Relaxed structures from a DFT study of Mn substituting for Ru at the Σ5 (310)[001] symmetric tilt grain boundary in CsCl-type RuAl

They can include metastable forms and reference structures, such as a clean host or a free molecule. Learned potentials proposed many of the starting structures, and made any amorphous part.

A periodic cell (Al78MnRu77, net moment 3.8 μB), relaxed in r2SCAN with the first 24 atoms held:
156
Lattice="8.9491 0 0 0 9.4332 0 0 0 25.0331" pbc="T T T"
Ru 1.492 8.683 0.612
Ru 4.475 8.683 0.612
Ru 7.458 8.683 0.612
Al 0 4.099 0.861
Al 2.983 4.099 0.861
Al 5.966 4.099 0.861
Ru 1.492 5.923 1.692
Ru 4.475 5.923 1.692
Ru 7.458 5.923 1.692
Al 0 0.98 1.961
Al 2.983 0.98 1.961
Al 5.966 0.98 1.961
Al 0 8.631 23.527
Al 2.983 8.631 23.527
Al 5.966 8.631 23.527
Ru 1.492 3.82 23.87
Ru 4.475 3.82 23.87
Ru 7.458 3.82 23.87
Al 0 1.786 24.472
Al 2.983 1.786 24.472
Al 5.966 1.786 24.472
Ru 0 6.539 24.729
Ru 2.983 6.539 24.729
Ru 5.966 6.539 24.729
Ru 1.492 2.959 2.539
Ru 4.475 2.958 2.538
Ru 7.458 2.958 2.538
Al 0.002 7.75 2.629
Al 2.982 7.75 2.629
Al 5.966 7.75 2.63
Al 0.001 4.809 3.618
Al 2.982 4.809 3.618
Al 5.966 4.809 3.616
Ru 1.492 0.102 3.68
Ru 4.473 0.102 3.679
Ru 7.459 0.102 3.679
Al 0.002 2.03 4.534
Al 2.982 2.03 4.533
Al 5.967 2.03 4.533
Ru 1.491 6.715 4.485
Ru 4.472 6.715 4.48
Ru 7.46 6.716 4.48
Ru 1.492 3.873 5.481
Ru 4.474 3.871 5.477
Ru 7.459 3.871 5.478
Al 0.005 8.553 5.54
Al 2.979 8.553 5.54
Al 5.967 8.559 5.523
Ru 1.493 1.043 6.426
Ru 4.473 1.039 6.42
Ru 7.462 1.039 6.421
Al 0.005 5.787 6.37
Al 2.98 5.787 6.37
Al 5.967 5.787 6.354
Al 0.005 2.892 7.376
Al 2.981 2.893 7.375
Al 5.967 2.885 7.372
Ru 1.493 7.623 7.404
Ru 4.488 7.628 7.377
Ru 7.447 7.627 7.378
Ru 4.488 4.819 8.23
Ru 7.448 4.819 8.23
Al 0.007 0.1 8.293
Al 2.98 0.1 8.294
Al 5.967 0.096 8.286
Ru 1.493 4.835 8.293
Al 3.039 6.639 9.217
Al 8.896 6.639 9.217
Ru 1.494 1.978 9.338
Ru 4.491 1.958 9.327
Ru 7.445 1.957 9.327
Al 5.968 6.619 9.279
Al 3.051 3.878 9.971
Al 5.968 3.939 10.015
Al 8.885 3.878 9.971
Ru 1.494 8.422 10.225
Ru 4.476 8.487 10.18
Ru 7.461 8.487 10.18
Al 0.018 0.82 10.998
Al 2.97 0.82 10.998
Al 5.969 0.807 11.014
Mn 1.494 5.597 11.216
Ru 4.402 5.625 11.35
Ru 7.534 5.625 11.351
Al 5.968 7.65 11.947
Al 3.053 7.732 12.011
Al 8.882 7.733 12.011
Ru 0.004 2.916 12.22
Ru 2.98 2.917 12.22
Ru 5.966 2.898 12.219
Ru 4.463 0.736 13.125
Ru 7.474 0.735 13.125
Ru 1.494 0.758 13.141
Al 5.967 5.343 13.37
Al 0 5.359 13.431
Al 2.988 5.359 13.431
Ru 1.493 3.52 14.229
Ru 4.478 3.513 14.225
Ru 7.457 3.513 14.224
Al 0.015 8.445 14.511
Al 2.972 8.445 14.511
Al 5.968 8.45 14.479
Ru 1.494 6.475 15.11
Ru 4.484 6.475 15.093
Ru 7.453 6.475 15.092
Al 0.001 1.682 15.158
Al 2.985 1.682 15.158
Al 5.968 1.679 15.15
Al 0.001 4.62 16.161
Al 2.986 4.62 16.161
Al 5.968 4.623 16.152
Ru 1.494 9.336 16.229
Ru 4.479 9.331 16.211
Ru 7.458 9.331 16.21
Ru 1.493 2.714 17.017
Ru 4.478 2.714 17.013
Ru 7.458 2.714 17.013
Al 2.989 7.403 17.08
Al 5.968 7.404 17.073
Al 8.947 7.403 17.08
Ru 1.493 5.556 18.029
Ru 4.477 5.558 18.022
Ru 7.458 5.558 18.021
Al 2.99 0.881 18.079
Al 5.968 0.879 18.074
Al 8.946 0.881 18.079
Al 2.986 3.635 18.898
Al 5.967 3.636 18.896
Al 8.948 3.635 18.898
Ru 1.492 8.392 18.96
Ru 4.476 8.392 18.959
Ru 7.458 8.392 18.959
Ru 1.492 1.809 19.937
Ru 4.476 1.809 19.936
Ru 7.457 1.809 19.935
Al 0 6.543 19.919
Al 2.985 6.543 19.919
Al 5.967 6.543 19.917
Ru 1.492 4.606 20.768
Ru 4.475 4.607 20.766
Ru 7.457 4.608 20.766
Al 0 9.318 20.824
Al 2.984 9.318 20.824
Al 5.967 9.318 20.825
Al -0.001 2.826 21.822
Al 2.984 2.826 21.822
Al 5.967 2.826 21.823
Ru 1.492 7.447 21.875
Ru 4.475 7.448 21.874
Ru 7.458 7.448 21.874
Al 0 5.486 22.535
Al 2.984 5.486 22.535
Al 5.966 5.487 22.535
Ru 1.492 0.953 22.703
Ru 4.475 0.952 22.703
Ru 7.458 0.952 22.703

A periodic cell (Al78MnRu77, net moment 3.5 μB), relaxed in r2SCAN with the first 24 atoms held:
156
Lattice="8.9491 0 0 0 9.4332 0 0 0 25.0331" pbc="T T T"
Ru 1.492 8.683 0.612
Ru 4.475 8.683 0.612
Ru 7.458 8.683 0.612
Al 0 4.099 0.861
Al 2.983 4.099 0.861
Al 5.966 4.099 0.861
Ru 1.492 5.923 1.692
Ru 4.475 5.923 1.692
Ru 7.458 5.923 1.692
Al 0 0.98 1.961
Al 2.983 0.98 1.961
Al 5.966 0.98 1.961
Al 0 8.631 23.527
Al 2.983 8.631 23.527
Al 5.966 8.631 23.527
Ru 1.492 3.82 23.87
Ru 4.475 3.82 23.87
Ru 7.458 3.82 23.87
Al 0 1.786 24.472
Al 2.983 1.786 24.472
Al 5.966 1.786 24.472
Ru 0 6.539 24.729
Ru 2.983 6.539 24.729
Ru 5.966 6.539 24.729
Ru 1.492 2.958 2.535
Ru 4.474 2.959 2.536
Ru 7.458 2.959 2.536
Al 0.001 7.749 2.634
Al 2.983 7.749 2.634
Al 5.966 7.749 2.635
Al 0.002 4.807 3.621
Al 2.982 4.807 3.621
Al 5.967 4.811 3.62
Ru 1.492 0.098 3.684
Ru 4.474 0.101 3.684
Ru 7.458 0.101 3.684
Al 0.006 2.034 4.531
Al 2.978 2.034 4.531
Al 5.967 2.044 4.515
Ru 1.492 6.716 4.497
Ru 4.469 6.713 4.485
Ru 7.463 6.713 4.486
Ru 1.492 3.873 5.485
Ru 4.474 3.873 5.484
Ru 7.459 3.872 5.485
Al 5.967 8.538 5.543
Al 0.004 8.548 5.553
Al 2.98 8.548 5.553
Ru 1.493 1.037 6.426
Ru 4.489 1.046 6.4
Ru 7.446 1.046 6.401
Al 0.003 5.792 6.381
Al 2.982 5.793 6.381
Al 5.967 5.795 6.368
Al 0.003 2.881 7.383
Al 2.983 2.881 7.383
Al 5.967 2.869 7.385
Ru 4.474 7.621 7.406
Ru 7.46 7.621 7.406
Ru 1.492 7.652 7.513
Al 3.043 0.152 8.24
Al 8.893 0.152 8.24
Ru 1.493 4.807 8.245
Ru 4.488 4.787 8.231
Ru 7.447 4.787 8.231
Al 5.968 0.108 8.289
Al 3.054 6.534 9.265
Al 8.881 6.534 9.265
Al 5.967 6.599 9.28
Ru 1.494 1.914 9.362
Ru 4.477 1.97 9.357
Ru 7.46 1.97 9.357
Al 0.013 3.923 10.015
Al 2.974 3.923 10.015
Al 5.968 3.932 10.019
Mn 1.493 8.425 10.05
Ru 4.421 8.475 10.185
Ru 7.515 8.475 10.185
Al 0.001 0.814 11.034
Al 2.986 0.814 11.034
Al 5.969 0.787 11.012
Ru 4.471 5.613 11.334
Ru 7.464 5.613 11.334
Ru 1.493 5.739 11.277
Al 5.968 7.638 11.939
Al 3.013 7.661 12.013
Al 8.923 7.661 12.013
Ru 0.005 2.903 12.226
Ru 2.979 2.903 12.226
Ru 5.965 2.891 12.216
Ru 4.473 0.749 13.136
Ru 7.464 0.749 13.136
Ru 1.494 0.763 13.15
Al 0.029 5.33 13.36
Al 2.958 5.33 13.36
Al 5.968 5.334 13.369
Ru 1.493 3.507 14.237
Ru 4.474 3.514 14.219
Ru 7.46 3.514 14.218
Al 5.968 8.449 14.474
Al 0.009 8.461 14.5
Al 2.978 8.461 14.501
Ru 4.469 6.477 15.045
Ru 7.467 6.477 15.045
Ru 1.494 6.475 15.074
Al 2.991 1.684 15.167
Al 5.968 1.685 15.152
Al 8.944 1.684 15.167
Al 2.987 4.628 16.144
Al 5.968 4.634 16.137
Al 8.948 4.628 16.144
Ru 1.493 9.335 16.222
Ru 4.481 9.33 16.21
Ru 7.455 9.33 16.21
Ru 1.493 2.718 17.014
Ru 4.479 2.721 17.009
Ru 7.457 2.721 17.009
Al 5.968 7.396 17.05
Al 2.988 7.399 17.06
Al 8.947 7.399 17.06
Ru 1.493 5.561 18.013
Ru 4.477 5.561 18.009
Ru 7.458 5.561 18.009
Al 2.989 0.884 18.074
Al 5.968 0.884 18.072
Al 8.945 0.884 18.074
Al -0.001 3.64 18.892
Al 2.985 3.64 18.892
Al 5.967 3.64 18.892
Ru 4.477 8.391 18.948
Ru 7.457 8.391 18.948
Ru 1.492 8.392 18.95
Ru 1.492 1.81 19.933
Ru 4.476 1.81 19.932
Ru 7.457 1.81 19.932
Al 0 6.544 19.911
Al 2.985 6.544 19.911
Al 5.967 6.543 19.911
Ru 1.492 4.609 20.761
Ru 4.475 4.609 20.761
Ru 7.458 4.609 20.761
Al -0.001 9.318 20.819
Al 2.984 9.317 20.819
Al 5.966 9.318 20.819
Al 0 2.827 21.82
Al 2.983 2.827 21.82
Al 5.966 2.828 21.82
Ru 1.492 7.449 21.87
Ru 4.475 7.449 21.87
Ru 7.458 7.449 21.87
Al 0 5.488 22.532
Al 2.983 5.488 22.532
Al 5.966 5.488 22.533
Ru 1.492 0.953 22.7
Ru 4.475 0.953 22.7
Ru 7.458 0.953 22.7

A slab (Al78MnRu77, net moment 0.9 μB), relaxed in r2SCAN with the first 24 atoms held:
156
Lattice="8.9491 0 0 0 9.4332 0 0 0 37.64" pbc="T T F"
Al 0.002 8.624 17.707
Al 2.985 8.624 17.707
Al 5.968 8.624 17.707
Ru 1.493 3.805 18.046
Ru 4.476 3.805 18.046
Ru 7.459 3.805 18.046
Al 0.002 1.776 18.647
Al 2.985 1.776 18.647
Al 5.968 1.776 18.647
Ru 0.002 6.536 18.913
Ru 2.985 6.536 18.913
Ru 5.968 6.536 18.913
Ru 1.493 8.679 19.827
Ru 4.476 8.679 19.827
Ru 7.459 8.679 19.827
Al 0.002 4.094 20.071
Al 2.985 4.094 20.071
Al 5.968 4.094 20.071
Ru 1.493 5.921 20.908
Ru 4.476 5.921 20.908
Ru 7.459 5.921 20.908
Al 0.002 0.979 21.171
Al 2.985 0.979 21.171
Al 5.968 0.979 21.171
Mn 0.004 2.692 6.459
Ru 3.064 2.678 6.492
Ru 5.892 2.678 6.492
Ru 1.524 0.894 7.481
Ru 4.478 0.89 7.493
Ru 7.434 0.893 7.482
Al 2.975 5.416 7.614
Al 5.98 5.415 7.614
Al 0.003 5.41 7.656
Ru 1.507 3.58 8.359
Ru 4.478 3.568 8.359
Ru 7.449 3.58 8.359
Al 0.003 8.404 8.439
Al 2.972 8.394 8.457
Al 5.983 8.394 8.457
Ru 4.478 6.482 9.245
Ru 1.496 6.5 9.261
Ru 7.46 6.5 9.261
Al 0.003 1.724 9.394
Al 2.971 1.716 9.428
Al 5.983 1.717 9.428
Al 0.003 4.627 10.323
Al 2.97 4.626 10.321
Al 5.984 4.625 10.322
Ru 1.489 9.293 10.331
Ru 4.478 9.289 10.317
Ru 7.466 9.293 10.331
Ru 1.488 2.725 11.221
Ru 4.477 2.732 11.21
Ru 7.465 2.726 11.222
Al 0.002 7.409 11.227
Al 2.987 7.41 11.223
Al 5.967 7.41 11.223
Al 0.002 0.846 12.203
Al 2.988 0.847 12.198
Al 5.966 0.847 12.198
Ru 1.493 5.553 12.197
Ru 4.477 5.551 12.188
Ru 7.46 5.553 12.197
Al 0.002 3.64 13.098
Al 2.986 3.639 13.092
Al 5.967 3.639 13.092
Ru 1.495 8.381 13.122
Ru 4.476 8.382 13.12
Ru 7.458 8.381 13.123
Ru 1.495 1.787 14.087
Ru 4.476 1.788 14.085
Ru 7.457 1.787 14.087
Al 0.002 6.534 14.09
Al 2.988 6.531 14.088
Al 5.965 6.531 14.088
Ru 1.494 4.602 14.954
Ru 4.476 4.601 14.953
Ru 7.458 4.602 14.954
Al 0.002 9.309 14.995
Al 2.986 9.309 14.995
Al 5.967 9.309 14.995
Al 0.002 2.81 15.983
Al 2.985 2.81 15.985
Al 5.967 2.81 15.985
Ru 1.493 7.44 16.046
Ru 4.476 7.44 16.047
Ru 7.459 7.44 16.046
Al 0.001 5.48 16.719
Al 2.985 5.48 16.72
Al 5.967 5.48 16.72
Ru 1.493 0.943 16.872
Ru 4.476 0.942 16.873
Ru 7.46 0.943 16.872
Ru 1.493 2.96 21.758
Ru 4.476 2.959 21.758
Ru 7.459 2.96 21.758
Al 0.001 7.744 21.86
Al 2.985 7.744 21.86
Al 5.967 7.744 21.86
Al 0.002 4.818 22.831
Al 2.985 4.818 22.831
Al 5.968 4.818 22.831
Ru 1.493 0.104 22.896
Ru 4.476 0.104 22.896
Ru 7.459 0.104 22.896
Ru 1.493 6.716 23.721
Ru 4.476 6.716 23.721
Ru 7.459 6.716 23.721
Al 0.002 2.025 23.753
Al 2.985 2.025 23.753
Al 5.968 2.025 23.753
Ru 1.494 3.871 24.693
Ru 4.477 3.871 24.693
Ru 7.46 3.871 24.693
Al 0.002 8.561 24.754
Al 2.985 8.561 24.754
Al 5.968 8.561 24.754
Al 0.003 5.782 25.607
Al 2.986 5.782 25.607
Al 5.969 5.782 25.607
Ru 1.494 1.042 25.653
Ru 4.477 1.042 25.653
Ru 7.46 1.042 25.653
Al 0.003 2.914 26.589
Al 2.986 2.914 26.589
Al 5.969 2.914 26.589
Ru 1.494 7.639 26.612
Ru 4.477 7.639 26.612
Ru 7.46 7.639 26.612
Al 0.004 0.091 27.541
Al 2.987 0.091 27.541
Al 5.97 0.091 27.541
Ru 1.495 4.809 27.464
Ru 4.478 4.809 27.464
Ru 7.461 4.809 27.464
Ru 1.496 2.013 28.548
Ru 4.479 2.013 28.548
Ru 7.462 2.013 28.548
Al 0.003 6.653 28.464
Al 2.986 6.653 28.464
Al 5.969 6.653 28.464
Al 0.003 3.894 29.334
Al 2.986 3.894 29.334
Al 5.97 3.894 29.334
Ru 1.495 8.554 29.496
Ru 4.478 8.554 29.496
Ru 7.461 8.554 29.496
Al 0.003 0.944 30.169
Al 2.986 0.944 30.169
Al 5.969 0.944 30.169
Ru 1.496 5.667 30.341
Ru 4.479 5.667 30.341
Ru 7.462 5.667 30.341
Al 0.003 7.441 31.14
Al 2.986 7.441 31.14
Al 5.969 7.441 31.14

A slab (Al78MnRu77, net moment 6.2 μB), relaxed in r2SCAN with the first 24 atoms held:
156
Lattice="8.9491 0 0 0 9.4332 0 0 0 37.64" pbc="T T F"
Al 0.002 8.624 17.707
Al 2.985 8.624 17.707
Al 5.968 8.624 17.707
Ru 1.493 3.805 18.046
Ru 4.476 3.805 18.046
Ru 7.459 3.805 18.046
Al 0.002 1.776 18.647
Al 2.985 1.776 18.647
Al 5.968 1.776 18.647
Ru 0.002 6.536 18.913
Ru 2.985 6.536 18.913
Ru 5.968 6.536 18.913
Ru 1.493 8.679 19.827
Ru 4.476 8.679 19.827
Ru 7.459 8.679 19.827
Al 0.002 4.094 20.071
Al 2.985 4.094 20.071
Al 5.968 4.094 20.071
Ru 1.493 5.921 20.908
Ru 4.476 5.921 20.908
Ru 7.459 5.921 20.908
Al 0.002 0.979 21.171
Al 2.985 0.979 21.171
Al 5.968 0.979 21.171
Ru 0.013 2.711 6.526
Ru 2.975 2.711 6.526
Ru 5.969 2.836 6.482
Mn 1.495 0.842 7.32
Ru 4.524 0.972 7.479
Ru 7.415 0.972 7.479
Al 3.006 5.389 7.604
Al 5.968 5.363 7.574
Al 8.931 5.389 7.605
Ru 4.48 3.55 8.416
Ru 7.457 3.55 8.415
Ru 1.494 3.56 8.367
Al 3.096 8.37 8.435
Al 5.968 8.396 8.425
Al 8.841 8.369 8.434
Ru 1.494 6.497 9.208
Ru 7.442 6.459 9.25
Ru 4.495 6.459 9.25
Al 3.017 1.72 9.435
Al 8.921 1.72 9.435
Al 5.969 1.711 9.467
Ru 1.494 9.294 10.21
Al 0.01 4.64 10.343
Al 2.977 4.64 10.343
Ru 4.485 9.281 10.329
Ru 7.453 9.281 10.328
Al 5.969 4.626 10.356
Ru 1.494 2.721 11.21
Ru 4.475 2.73 11.243
Ru 7.462 2.73 11.243
Al 0.007 7.41 11.2
Al 2.981 7.411 11.2
Al 5.969 7.401 11.222
Al 0.017 0.835 12.181
Al 2.971 0.835 12.181
Al 5.969 0.841 12.21
Ru 1.494 5.566 12.195
Ru 4.471 5.558 12.206
Ru 7.465 5.558 12.206
Al 0.014 3.639 13.098
Al 2.973 3.639 13.098
Al 5.968 3.643 13.109
Ru 1.493 8.38 13.108
Ru 4.472 8.379 13.119
Ru 7.464 8.379 13.119
Ru 1.493 1.779 14.085
Ru 4.471 1.784 14.085
Ru 7.465 1.784 14.085
Al 0.003 6.535 14.093
Al 2.983 6.535 14.093
Al 5.968 6.535 14.095
Ru 1.493 4.602 14.958
Ru 4.474 4.6 14.956
Ru 7.462 4.601 14.956
Al 0.003 9.307 14.992
Al 2.984 9.307 14.992
Al 5.968 9.307 14.992
Al 0.004 2.808 15.985
Al 2.983 2.808 15.985
Al 5.968 2.808 15.982
Ru 1.493 7.443 16.041
Ru 4.476 7.44 16.049
Ru 7.459 7.44 16.049
Al 0.002 5.481 16.722
Al 2.984 5.481 16.721
Al 5.968 5.479 16.72
Ru 1.493 0.941 16.874
Ru 4.476 0.942 16.873
Ru 7.46 0.942 16.873
Ru 1.493 2.96 21.758
Ru 4.476 2.96 21.758
Ru 7.46 2.96 21.758
Al 0.001 7.744 21.86
Al 2.985 7.744 21.86
Al 5.968 7.744 21.859
Al 0.002 4.818 22.831
Al 2.985 4.818 22.831
Al 5.968 4.818 22.831
Ru 1.493 0.104 22.896
Ru 4.476 0.104 22.896
Ru 7.459 0.104 22.896
Ru 1.493 6.716 23.721
Ru 4.476 6.716 23.721
Ru 7.459 6.716 23.721
Al 0.002 2.025 23.753
Al 2.985 2.025 23.753
Al 5.968 2.025 23.753
Ru 1.494 3.871 24.693
Ru 4.477 3.871 24.693
Ru 7.46 3.871 24.693
Al 0.002 8.561 24.753
Al 2.985 8.561 24.753
Al 5.968 8.561 24.754
Al 0.003 5.782 25.607
Al 2.986 5.782 25.607
Al 5.969 5.782 25.607
Ru 1.494 1.042 25.653
Ru 4.477 1.042 25.653
Ru 7.46 1.042 25.653
Al 0.003 2.914 26.589
Al 2.986 2.914 26.589
Al 5.969 2.914 26.589
Ru 1.494 7.639 26.612
Ru 4.477 7.639 26.612
Ru 7.46 7.639 26.612
Al 0.004 0.091 27.541
Al 2.987 0.091 27.541
Al 5.97 0.091 27.541
Ru 1.495 4.809 27.464
Ru 4.478 4.809 27.464
Ru 7.461 4.809 27.464
Ru 1.496 2.013 28.548
Ru 4.479 2.013 28.548
Ru 7.462 2.013 28.548
Al 0.003 6.653 28.464
Al 2.986 6.653 28.464
Al 5.969 6.653 28.464
Al 0.004 3.894 29.334
Al 2.986 3.894 29.334
Al 5.97 3.894 29.334
Ru 1.495 8.554 29.495
Ru 4.478 8.554 29.495
Ru 7.462 8.554 29.496
Al 0.003 0.944 30.169
Al 2.986 0.944 30.169
Al 5.969 0.944 30.169
Ru 1.496 5.667 30.341
Ru 4.479 5.667 30.341
Ru 7.462 5.667 30.341
Al 0.003 7.44 31.14
Al 2.986 7.44 31.14
Al 5.969 7.44 31.14

A slab (Al78MnRu77, net moment 2.7 μB), relaxed in r2SCAN with the first 24 atoms held:
156
Lattice="8.9491 0 0 0 9.4332 0 0 0 37.64" pbc="T T F"
Al 0.002 8.624 17.707
Al 2.985 8.624 17.707
Al 5.968 8.624 17.707
Ru 1.493 3.805 18.046
Ru 4.476 3.805 18.046
Ru 7.459 3.805 18.046
Al 0.002 1.776 18.647
Al 2.985 1.776 18.647
Al 5.968 1.776 18.647
Ru 0.002 6.536 18.913
Ru 2.985 6.536 18.913
Ru 5.968 6.536 18.913
Ru 1.493 8.679 19.827
Ru 4.476 8.679 19.827
Ru 7.459 8.679 19.827
Al 0.002 4.094 20.071
Al 2.985 4.094 20.071
Al 5.968 4.094 20.071
Ru 1.493 5.921 20.908
Ru 4.476 5.921 20.908
Ru 7.459 5.921 20.908
Al 0.002 0.979 21.171
Al 2.985 0.979 21.171
Al 5.968 0.979 21.171
Ru 5.969 2.77 6.493
Ru 0.084 2.86 6.546
Ru 2.902 2.86 6.546
Ru 1.494 1.023 7.547
Ru 4.458 0.978 7.485
Ru 7.48 0.978 7.485
Al 3.018 5.4 7.546
Al 8.918 5.398 7.546
Al 5.968 5.397 7.61
Ru 4.48 3.565 8.418
Ru 7.455 3.564 8.419
Al 0.012 8.408 8.427
Al 2.976 8.408 8.427
Al 5.967 8.422 8.407
Mn 1.494 3.53 8.463
Ru 1.494 6.431 9.19
Ru 4.472 6.496 9.223
Ru 7.465 6.496 9.223
Al 5.968 1.692 9.43
Al 3.03 1.661 9.46
Al 8.905 1.661 9.46
Al 5.968 4.655 10.342
Ru 1.494 9.268 10.317
Ru 4.486 9.262 10.323
Ru 7.451 9.261 10.322
Al 3.022 4.661 10.355
Al 8.913 4.661 10.355
Ru 1.493 2.744 11.164
Ru 4.481 2.733 11.224
Ru 7.455 2.733 11.225
Al 0.008 7.395 11.209
Al 2.979 7.395 11.209
Al 5.968 7.391 11.214
Al 0.005 0.845 12.191
Al 2.982 0.845 12.191
Al 5.968 0.844 12.2
Ru 1.493 5.552 12.189
Ru 4.481 5.56 12.214
Ru 7.455 5.56 12.214
Al 0.007 3.634 13.092
Al 2.979 3.635 13.092
Al 5.968 3.632 13.102
Ru 1.493 8.381 13.117
Ru 4.474 8.38 13.114
Ru 7.461 8.38 13.115
Ru 1.493 1.781 14.084
Ru 4.471 1.781 14.087
Ru 7.463 1.781 14.087
Al 0.007 6.535 14.092
Al 2.978 6.536 14.092
Al 5.968 6.542 14.102
Ru 1.493 4.601 14.953
Ru 4.475 4.601 14.953
Ru 7.46 4.601 14.953
Al 0.003 9.303 14.993
Al 2.983 9.302 14.993
Al 5.968 9.305 14.992
Al 0.002 2.81 15.983
Al 2.984 2.81 15.983
Al 5.968 2.809 15.982
Ru 4.475 7.439 16.05
Ru 7.46 7.439 16.05
Ru 1.493 7.438 16.052
Al 0.002 5.478 16.72
Al 2.984 5.478 16.72
Al 5.967 5.478 16.72
Ru 1.493 0.943 16.871
Ru 4.476 0.942 16.872
Ru 7.459 0.942 16.872
Ru 1.493 2.959 21.758
Ru 4.476 2.96 21.758
Ru 7.459 2.959 21.758
Al 0.002 7.744 21.859
Al 2.985 7.744 21.859
Al 5.968 7.744 21.859
Al 0.002 4.818 22.831
Al 2.985 4.818 22.831
Al 5.968 4.818 22.831
Ru 1.493 0.104 22.896
Ru 4.476 0.104 22.896
Ru 7.459 0.104 22.896
Ru 1.493 6.716 23.721
Ru 4.476 6.716 23.721
Ru 7.459 6.716 23.721
Al 0.002 2.025 23.753
Al 2.985 2.025 23.753
Al 5.968 2.025 23.753
Ru 1.494 3.871 24.693
Ru 4.477 3.871 24.693
Ru 7.46 3.871 24.693
Al 0.002 8.561 24.753
Al 2.985 8.561 24.753
Al 5.968 8.561 24.753
Al 0.003 5.782 25.607
Al 2.986 5.782 25.607
Al 5.969 5.782 25.607
Ru 1.494 1.042 25.653
Ru 4.477 1.042 25.653
Ru 7.46 1.042 25.653
Al 0.003 2.914 26.589
Al 2.986 2.914 26.589
Al 5.969 2.914 26.589
Ru 1.494 7.639 26.611
Ru 4.477 7.639 26.611
Ru 7.46 7.639 26.611
Al 0.004 0.091 27.541
Al 2.987 0.091 27.541
Al 5.97 0.091 27.541
Ru 1.495 4.809 27.464
Ru 4.478 4.809 27.464
Ru 7.461 4.809 27.464
Ru 1.495 2.013 28.548
Ru 4.479 2.013 28.548
Ru 7.462 2.013 28.548
Al 0.003 6.653 28.464
Al 2.986 6.653 28.464
Al 5.969 6.653 28.464
Al 0.003 3.894 29.334
Al 2.986 3.894 29.334
Al 5.97 3.894 29.334
Ru 1.495 8.554 29.495
Ru 4.478 8.554 29.495
Ru 7.461 8.554 29.495
Al 0.003 0.944 30.169
Al 2.986 0.944 30.169
Al 5.969 0.944 30.169
Ru 1.495 5.667 30.341
Ru 4.479 5.667 30.341
Ru 7.462 5.667 30.341
Al 0.003 7.44 31.14
Al 2.986 7.44 31.14
Al 5.969 7.441 31.14
